Tetragonal Ti8NiCd3 from first principles

Ti8NiCd3 was modelled from Ti8NiZn3 (P4/mmm; itself a constructed crystal) by replacing Zn by Cd.

We optimised the atoms and lattice with plane-wave r2SCAN in our DFT code, keeping the symmetry. We then ran the hybrid HSE06 (our DFT code) on the result. For comparison we relaxed it with PBEsol (our DFT code) and the machine-learned potential PET-OMat-S.

Computing times, on virtual CPUs of a shared AMD EPYC server
Method | k-points | One run
r2SCAN (our DFT code) | 11×11×2 | 1.9 min on 1 CPU
r2SCAN (VASP) | 11×11×2 | not given
PBEsol (our DFT code) | 11×11×2 | 78 s on 1 CPU
r2SCAN+rVV10 (our DFT code) | 11×11×2 | 67 s on 1 CPU
HSE06 (our DFT code) | 10×10×2 | 77 s on 8 CPUs
HISS (our DFT code) | 10×10×2 | 88 s on 8 CPUs
PET-OMat-S | n/a | under 1 s on 1 CPU
One run is the wall time to compute the 12-atom cell from scratch, at fixed geometry with those k-points, plus any analysis of its bands, orbitals and charges, which differs between methods.

The properties listed below are for a state with no moment on Ni. HSE06 tends to make a metal's bands too wide and its moments too large, so a GGA is often nearer to measurement. The density of states is a broadened average over interpolated bands, and can be 20% or more from the value at the Fermi level itself.

Property | r2SCAN | HSE06 | PBEsol | PET-OMat-S
Formation energy (eV/atom) | −0.136 | n/a | −0.146 | −0.137
Volume per atom (Å³) | 17.31 | n/a | 16.80 | 17.57
Bulk modulus (GPa) | n/a | n/a | 110 | 91
Density of states within 0.4 eV of E_F (states/eV per atom) | 0.75 | 0.46 | 0.84 | n/a
Shear modulus (GPa) | n/a | n/a | 48 | 38
Debye temperature from elasticity (K) | n/a | n/a | 355 | 321

It has no band gap in r2SCAN, and the states at the Fermi level are mainly Ti d. It has none in HSE06 or HISS either.

At 0 K, PBEsol finds no imaginary vibration at the zone centre.

data_Ti8NiCd3
_symmetry_space_group_name_H-M 'P4/mmm'
_symmetry_Int_Tables_number 123
_cell_length_a 2.872
_cell_length_b 2.872
_cell_length_c 25.188
_cell_angle_alpha 90
_cell_angle_beta 90
_cell_angle_gamma 90
loop_
_atom_site_label
_atom_site_fract_x
_atom_site_fract_y
_atom_site_fract_z
Ti1 0 0 0.1413
Ti2 0 0 0.3287
Ti3 0.5 0.5 0.0642
Ti4 0.5 0.5 0.4059
Ni1 0 0 0
Cd1 0 0 0.5
Cd2 0.5 0.5 0.2347